Relaxed point defects in Cu2MgGeSe4 (I-4)

Each is one defect in a periodic cell, named by the atoms that it adds and removes. Nearby atoms may have rearranged, and its site needn't be the most stable one. Unless it was free, the lattice is the bulk crystal's, which may come from another functional.

One interstitial H atom (Cu12Ge6HMg6Se24, charge +1), relaxed in r2SCAN+rVV10:
49
Lattice="2.8097 -8.4291 -5.6596 2.8097 8.4291 -5.6596 8.4291 -2.8097 5.6596" pbc="T T T"
Cu 5.613 -2.815 -8.522
Se 7.127 -1.497 -7.175
Se 4.136 1.464 -7.166
Se 4.154 -4.159 -7.148
Mg 5.539 -0.124 -5.787
Mg 5.603 -5.631 -5.673
Cu 8.423 -2.861 -5.701
Se 6.886 1.656 -4.416
Se 9.835 -1.553 -4.283
Se 4.108 4.158 -4.282
Se 4.154 -7.116 -4.22
Se 7.097 -4.164 -4.224
Se 12.716 -4.157 -4.241
Se 4.151 -1.503 -4.206
H 7.656 0.807 -3.376
Ge 5.626 -8.425 -2.863
Cu 2.831 -5.629 -2.851
Ge 5.644 -2.824 -2.881
Ge 11.273 -2.85 -2.866
Cu 2.795 -0.004 -2.86
Cu 8.451 -5.631 -2.843
Ge 5.491 2.916 -2.801
Cu 8.772 -0.362 -2.547
Se 9.929 -9.899 -1.498
Se 6.971 -6.984 -1.49
Se 4.298 -4.258 -1.51
Se 9.926 -4.284 -1.492
Se 1.327 -1.344 -1.494
Se 6.933 -1.347 -1.463
Se 4.272 1.333 -1.495
Se 9.902 1.395 -1.485
Se 6.966 4.293 -1.533
Cu 5.681 -5.581 -0.088
Cu 11.193 -0.03 -0.065
Mg 8.466 -8.43 -0.041
Cu 11.248 -5.638 -0.027
Mg 2.819 -2.793 -0.046
Mg 8.442 -2.828 -0.027
Cu 5.611 0.031 -0.013
Mg 8.391 2.826 -0.015
Se 9.904 -6.959 1.439
Se 6.97 -4.296 1.429
Se 4.27 -1.319 1.423
Se 9.885 -1.336 1.433
Se 6.975 1.322 1.439
Ge 8.455 -5.611 2.775
Cu 5.648 -2.773 2.78
Ge 8.442 0.002 2.803
Cu 8.435 -2.814 5.631

One interstitial H atom (Cu12Ge6HMg6Se24, charge -1), loosely relaxed in r2SCAN+rVV10:
49
Lattice="2.8097 -8.4291 -5.6596 2.8097 8.4291 -5.6596 8.4291 -2.8097 5.6596" pbc="T T T"
Cu 5.643 -0.025 -11.23
Ge 8.432 0.02 -8.462
Cu 5.522 -2.896 -8.38
Se 3.951 -4.303 -7.258
Se 7.071 -1.466 -7.123
Se 4.181 1.489 -7.143
Mg 5.517 -5.502 -5.746
Cu 2.908 2.88 -5.686
Cu 8.405 -2.794 -5.638
Mg 5.597 -0.006 -5.648
Mg 11.245 0.015 -5.626
Cu 8.419 2.81 -5.639
Se 4.203 -7.078 -4.199
Se 7.049 -4.139 -4.195
Se 4.135 -1.532 -4.233
Se 9.757 -1.459 -4.177
Se 7.048 1.492 -4.185
Se 4.18 4.21 -4.177
Se 12.69 -4.13 -4.121
Cu 2.846 -5.593 -2.852
Cu 8.42 -5.536 -2.773
Ge 5.625 -2.782 -2.835
Ge 11.212 -2.786 -2.793
Cu 2.869 -0.054 -2.82
Cu 8.418 0.029 -2.798
Ge 5.587 2.826 -2.814
Cu 8.421 5.612 -2.767
Se 4.299 -4.25 -1.454
Se 6.901 -1.29 -1.453
Se 4.222 1.391 -1.462
Se 6.962 -6.947 -1.429
Se 9.853 -4.189 -1.395
Se 1.339 -1.33 -1.431
Se 9.908 1.372 -1.44
Se 6.921 4.274 -1.443
Se 9.861 -9.967 -1.328
Cu 11.234 -5.682 -0.111
Mg 2.849 -2.772 0.019
Cu 5.565 0.104 0.006
Mg 8.441 2.857 0.023
Mg 8.398 -2.663 0.116
Se 10.095 -1.342 1.427
Se 6.892 1.477 1.429
Se 9.895 -6.914 1.471
Se 6.964 -4.294 1.487
Se 4.29 -1.294 1.498
H 7.277 -1.319 1.506
Ge 8.108 -0.376 2.46
Ge 8.436 -5.603 2.848
